Relaxed structures from a DFT study of Si(CH3)(N(C(CH3)(NCH3))(CH3)) adsorbed on Ni(111)

They can include metastable forms and reference structures, such as a clean host or a free molecule. Learned potentials proposed many of the starting structures, and made any amorphous part.

A slab (C5H12N2Ni64Si, net moment 37.8 μB), relaxed in rev-vdW-DF2 with the first 32 atoms held:
84
Lattice="9.8909 0 0 -4.9455 8.5658 0 0 0 25" pbc="T T F"
Ni 0 0 6
Ni 2.473 0 6
Ni 4.946 0 6
Ni 7.418 0 6
Ni -1.236 2.141 6
Ni 1.236 2.141 6
Ni 3.709 2.141 6
Ni 6.182 2.141 6
Ni -2.473 4.283 6
Ni 0 4.283 6
Ni 2.473 4.283 6
Ni 4.946 4.283 6
Ni -3.709 6.424 6
Ni -1.236 6.424 6
Ni 1.236 6.424 6
Ni 3.709 6.424 6
Ni 0 1.428 8.019
Ni 2.473 1.428 8.019
Ni 4.946 1.428 8.019
Ni 7.418 1.428 8.019
Ni -1.236 3.569 8.019
Ni 1.236 3.569 8.019
Ni 3.709 3.569 8.019
Ni 6.182 3.569 8.019
Ni -2.473 5.71 8.019
Ni 0 5.71 8.019
Ni 2.473 5.71 8.019
Ni 4.946 5.71 8.019
Ni -3.709 7.852 8.019
Ni -1.236 7.852 8.019
Ni 1.236 7.852 8.019
Ni 3.709 7.852 8.019
Ni 3.697 0.712 10.005
Ni 6.192 0.708 10.02
Ni 8.658 0.706 10.038
Ni 2.468 2.847 10.027
Ni 4.944 2.844 10.022
Ni 7.425 2.85 10.029
Ni 0.01 2.854 10.03
Ni -1.219 4.998 10.033
Ni 3.72 5.004 10.049
Ni 6.195 4.988 10.021
Ni -2.448 7.136 10.026
Ni 0.025 7.138 10.039
Ni 2.491 7.136 10.048
Ni 4.956 7.135 10.038
Ni 1.214 0.688 10.076
Ni 1.248 5.012 10.053
Ni 4.923 0.093 12.011
Ni 1.23 2.115 12.041
Ni 3.697 2.146 12.031
Ni -1.222 2.16 12.017
Ni 6.188 2.164 12.021
Ni 2.498 4.24 12.015
Ni 4.985 4.242 12.022
Ni -2.438 4.277 12.034
Ni 0.019 4.26 12.037
Ni -3.625 6.387 11.992
Ni -2.471 8.559 12.031
Ni 7.374 0.059 12.081
Ni 3.815 6.338 12.092
Ni -1.201 6.407 12.084
Ni 1.311 6.392 12.117
Ni 4.887 8.521 12.176
N 3.998 7.486 13.636
Si -0.11 7.403 13.776
C 2.677 7.994 13.905
N 1.651 6.936 14.049
H 5.85 6.861 14.421
H 2.868 5.319 14.709
H 8.285 1.276 14.825
C 4.926 7.341 14.777
H 6.537 0.995 14.933
C 7.518 0.503 14.978
H 1.129 5.128 14.998
C 1.954 5.855 15.008
H -4.705 8.319 15.217
H -1.927 7.867 15.387
C -0.911 7.459 15.482
H 4.483 6.706 15.563
H -0.979 6.449 15.916
H 7.647 0.07 15.989
H 2.072 6.259 16.03
H -0.329 8.099 16.164

A slab (C5H12N2Ni64Si, net moment 38.4 μB), relaxed in rev-vdW-DF2 with the first 32 atoms held:
84
Lattice="9.8909 0 0 -4.9455 8.5658 0 0 0 25" pbc="T T F"
Ni 0 0 6
Ni 2.473 0 6
Ni 4.946 0 6
Ni 7.418 0 6
Ni -1.236 2.141 6
Ni 1.236 2.141 6
Ni 3.709 2.141 6
Ni 6.182 2.141 6
Ni -2.473 4.283 6
Ni 0 4.283 6
Ni 2.473 4.283 6
Ni 4.946 4.283 6
Ni -3.709 6.424 6
Ni -1.236 6.424 6
Ni 1.236 6.424 6
Ni 3.709 6.424 6
Ni 0 1.428 8.019
Ni 2.473 1.428 8.019
Ni 4.946 1.428 8.019
Ni 7.418 1.428 8.019
Ni -1.236 3.569 8.019
Ni 1.236 3.569 8.019
Ni 3.709 3.569 8.019
Ni 6.182 3.569 8.019
Ni -2.473 5.71 8.019
Ni 0 5.71 8.019
Ni 2.473 5.71 8.019
Ni 4.946 5.71 8.019
Ni -3.709 7.852 8.019
Ni -1.236 7.852 8.019
Ni 1.236 7.852 8.019
Ni 3.709 7.852 8.019
Ni 1.244 0.707 10.031
Ni 3.716 0.709 10.026
Ni 8.663 0.711 10.022
Ni 0.003 2.85 10.024
Ni 2.487 2.854 10.029
Ni -1.247 4.982 10.05
Ni 1.242 4.992 10.023
Ni 3.714 4.995 10.016
Ni 6.193 4.988 10.042
Ni -2.465 7.132 10.02
Ni 0.012 7.133 10.016
Ni 2.485 7.134 10.027
Ni 4.95 7.132 10.026
Ni 6.195 0.732 10.059
Ni 4.971 2.834 10.051
Ni 7.41 2.857 10.081
Ni 0.012 0.002 12.035
Ni 2.484 0 12.032
Ni -1.196 2.12 12.01
Ni 1.248 2.135 12.033
Ni 3.692 2.123 12.021
Ni 4.887 4.24 12.014
Ni 0.029 4.275 12.013
Ni 2.464 4.277 12.031
Ni -1.209 6.444 12.001
Ni 1.254 6.417 12.021
Ni 3.726 6.412 12.043
Ni 0.004 8.546 12.001
Ni 2.502 8.54 12.008
Ni -3.686 6.481 12.051
Ni 6.178 2.128 12.236
Ni -2.431 4.281 12.155
Si 5.754 5.195 13.751
N 6.41 2.108 14.174
H 5.061 0.52 14.339
N 7.332 4.247 14.284
H -1.58 6.093 14.461
H 6.716 0.106 14.837
C 7.119 2.985 14.838
C 5.95 0.9 14.868
H -0.558 4.702 14.869
C -1.575 5.114 14.965
H 4.044 6.131 15.263
C 4.98 5.581 15.429
H 5.662 1.105 15.912
H 4.752 4.646 15.967
H -1.82 5.268 16.029
H 5.651 6.198 16.048
H -1.077 2.913 16.135
C 7.739 2.685 16.175
H 7.631 1.632 16.446
H 7.304 3.306 16.975

A slab (C5H12N2Ni64Si, net moment 38.2 μB), relaxed in rev-vdW-DF2 with the first 32 atoms held:
84
Lattice="9.8909 0 0 -4.9455 8.5658 0 0 0 25" pbc="T T F"
Ni 0 0 6
Ni 2.473 0 6
Ni 4.946 0 6
Ni 7.418 0 6
Ni -1.236 2.141 6
Ni 1.236 2.141 6
Ni 3.709 2.141 6
Ni 6.182 2.141 6
Ni -2.473 4.283 6
Ni 0 4.283 6
Ni 2.473 4.283 6
Ni 4.946 4.283 6
Ni -3.709 6.424 6
Ni -1.236 6.424 6
Ni 1.236 6.424 6
Ni 3.709 6.424 6
Ni 0 1.428 8.019
Ni 2.473 1.428 8.019
Ni 4.946 1.428 8.019
Ni 7.418 1.428 8.019
Ni -1.236 3.569 8.019
Ni 1.236 3.569 8.019
Ni 3.709 3.569 8.019
Ni 6.182 3.569 8.019
Ni -2.473 5.71 8.019
Ni 0 5.71 8.019
Ni 2.473 5.71 8.019
Ni 4.946 5.71 8.019
Ni -3.709 7.852 8.019
Ni -1.236 7.852 8.019
Ni 1.236 7.852 8.019
Ni 3.709 7.852 8.019
Ni 1.238 0.719 10.011
Ni 3.716 0.717 10.026
Ni 8.647 0.701 10.036
Ni 0.01 2.849 10.023
Ni 7.411 2.84 10.044
Ni 2.476 2.86 10.006
Ni -1.226 4.989 10.023
Ni 1.245 5.006 10.024
Ni 3.716 4.989 10.031
Ni 6.187 4.989 10.027
Ni -2.465 7.127 10.012
Ni 4.952 7.131 10.024
Ni 0.001 7.155 10.049
Ni 6.183 0.71 10.082
Ni 4.983 2.837 10.065
Ni 2.479 7.161 10.07
Ni 1.266 2.134 12.039
Ni -1.179 2.16 11.975
Ni 3.693 2.238 12.017
Ni -2.46 4.293 12.016
Ni 0.014 4.28 12.025
Ni 2.468 4.303 12.034
Ni 4.96 4.301 12.032
Ni -1.249 6.388 12.019
Ni 1.237 6.403 12.021
Ni 3.723 6.411 12.033
Ni 6.183 6.405 12.034
Ni -4.926 8.542 11.998
Ni -2.524 8.507 12.011
Ni -0.045 8.532 12.107
Ni 6.188 2.157 12.248
Ni 2.497 8.529 12.172
Si 3.169 1.006 13.751
N 7.179 1.042 13.769
N 4.895 0.431 14.072
C 5.907 1.474 14.099
H 9.206 0.974 14.311
C 8.277 1.437 14.671
H 8.428 2.528 14.727
H 1.174 7.442 14.848
H -0.579 7.129 14.893
H 6.43 3.366 15.026
C 0.191 7.901 15.037
H 4.71 2.965 15.087
C 5.72 2.539 15.159
H 1.389 1.696 15.322
C 2.318 1.12 15.434
H 8.061 1.055 15.686
H 2.06 0.112 15.794
H 0.146 8.275 16.076
H 2.955 1.613 16.183
H 5.854 2.115 16.173

A slab (C5H12N2Ni64Si, net moment 37.9 μB), relaxed in rev-vdW-DF2 with the first 32 atoms held:
84
Lattice="9.8909 0 0 -4.9455 8.5658 0 0 0 25" pbc="T T F"
Ni 0 0 6
Ni 2.473 0 6
Ni 4.946 0 6
Ni 7.418 0 6
Ni -1.236 2.141 6
Ni 1.236 2.141 6
Ni 3.709 2.141 6
Ni 6.182 2.141 6
Ni -2.473 4.283 6
Ni 0 4.283 6
Ni 2.473 4.283 6
Ni 4.946 4.283 6
Ni -3.709 6.424 6
Ni -1.236 6.424 6
Ni 1.236 6.424 6
Ni 3.709 6.424 6
Ni 0 1.428 8.019
Ni 2.473 1.428 8.019
Ni 4.946 1.428 8.019
Ni 7.418 1.428 8.019
Ni -1.236 3.569 8.019
Ni 1.236 3.569 8.019
Ni 3.709 3.569 8.019
Ni 6.182 3.569 8.019
Ni -2.473 5.71 8.019
Ni 0 5.71 8.019
Ni 2.473 5.71 8.019
Ni 4.946 5.71 8.019
Ni -3.709 7.852 8.019
Ni -1.236 7.852 8.019
Ni 1.236 7.852 8.019
Ni 3.709 7.852 8.019
Ni 1.231 0.713 10.042
Ni 3.716 0.715 10.031
Ni 6.184 0.721 10.011
Ni 4.949 2.852 10.025
Ni -1.238 4.997 10.022
Ni 1.242 4.994 10.018
Ni 3.715 4.986 10.018
Ni 6.186 4.988 10.025
Ni -2.473 7.138 10.024
Ni 0.008 7.144 10.035
Ni 2.483 7.131 10.008
Ni 4.947 7.147 10.035
Ni 8.669 0.72 10.062
Ni -0.002 2.845 10.051
Ni 2.455 2.838 10.058
Ni 7.453 2.843 10.074
Ni 3.712 2.15 12.023
Ni 6.182 2.16 12.034
Ni -2.485 4.328 12.038
Ni 2.486 4.297 12.018
Ni 4.946 4.285 12.026
Ni 0.003 4.354 11.988
Ni -3.707 6.422 12.02
Ni -1.232 6.442 12.028
Ni 1.246 6.424 12.025
Ni 3.714 6.412 12.005
Ni 2.436 8.524 11.995
Ni -2.443 8.559 12.007
Ni 4.95 0.007 12.056
Ni 1.241 2.15 12.117
Ni -4.919 8.518 12.143
Ni -1.235 2.224 12.279
N 0.127 1.95 13.661
Si 7.254 1.212 13.833
C 0.016 0.57 14.083
H 0.192 3.933 14.408
H 2.129 0.368 14.461
N 8.632 0.308 14.609
H 3.757 6.757 14.709
C 0.31 2.905 14.78
C 1.178 0.019 14.892
H -3.758 7.487 14.889
H 5.284 2.186 14.995
H 1.32 2.804 15.212
C 6.189 1.66 15.325
C 3.462 7.628 15.329
H -0.444 2.714 15.565
H 2.392 7.523 15.552
H 1.115 0.368 15.941
H 5.891 0.757 15.881
H 6.759 2.314 16.006
H 4.026 7.6 16.275

A slab (C5H12N2Ni64Si, net moment 38.3 μB), relaxed in rev-vdW-DF2 with the first 32 atoms held:
84
Lattice="9.8909 0 0 -4.9455 8.5658 0 0 0 25" pbc="T T F"
Ni 0 0 6
Ni 2.473 0 6
Ni 4.946 0 6
Ni 7.418 0 6
Ni -1.236 2.141 6
Ni 1.236 2.141 6
Ni 3.709 2.141 6
Ni 6.182 2.141 6
Ni -2.473 4.283 6
Ni 0 4.283 6
Ni 2.473 4.283 6
Ni 4.946 4.283 6
Ni -3.709 6.424 6
Ni -1.236 6.424 6
Ni 1.236 6.424 6
Ni 3.709 6.424 6
Ni 0 1.428 8.019
Ni 2.473 1.428 8.019
Ni 4.946 1.428 8.019
Ni 7.418 1.428 8.019
Ni -1.236 3.569 8.019
Ni 1.236 3.569 8.019
Ni 3.709 3.569 8.019
Ni 6.182 3.569 8.019
Ni -2.473 5.71 8.019
Ni 0 5.71 8.019
Ni 2.473 5.71 8.019
Ni 4.946 5.71 8.019
Ni -3.709 7.852 8.019
Ni -1.236 7.852 8.019
Ni 1.236 7.852 8.019
Ni 3.709 7.852 8.019
Ni 3.703 0.699 10.048
Ni 6.188 0.712 10.019
Ni 8.661 0.707 10.027
Ni 0.003 2.85 10.026
Ni 2.479 2.853 10.024
Ni 4.956 2.851 10.016
Ni 7.42 2.854 10.028
Ni -1.232 4.986 10.01
Ni 1.235 5.001 10.034
Ni 3.714 4.996 10.02
Ni 0 7.139 10.017
Ni 2.471 7.139 10.031
Ni 1.256 0.701 10.05
Ni 6.195 5.02 10.064
Ni -2.479 7.138 10.075
Ni 4.966 7.127 10.059
Ni 7.428 0.006 12.033
Ni 9.87 0.015 12.01
Ni -1.232 2.138 12.035
Ni 6.192 2.141 12.027
Ni 1.233 2.158 12.013
Ni 3.723 2.168 12.003
Ni -2.454 4.255 12.02
Ni 0.009 4.264 12.032
Ni 2.471 4.288 12.023
Ni 4.942 4.266 11.998
Ni -1.223 6.354 12.016
Ni 3.688 6.42 12.006
Ni 4.991 0.033 12.052
Ni 1.237 6.424 12.051
Ni 2.461 0.031 12.158
Ni 6.183 6.41 12.234
Si -0.832 7.571 13.761
N 6.057 6.595 14.174
H 5.345 4.638 14.338
N -2.442 8.464 14.285
H 3.61 1.67 14.465
H 4.165 5.87 14.838
C -3.431 7.649 14.838
H 1.894 1.859 14.87
C 5.235 5.597 14.867
C 2.759 1.184 14.967
H 0.83 6.568 15.284
C -0.117 7.101 15.444
H 5.557 5.447 15.911
H 3.012 1.047 16.032
H -0.814 6.435 15.979
H 0.58 0.517 16.11
H 0.075 7.992 16.062
C -4.01 8.043 16.168
H 5.031 7.415 16.444
H -3.259 8.002 16.973
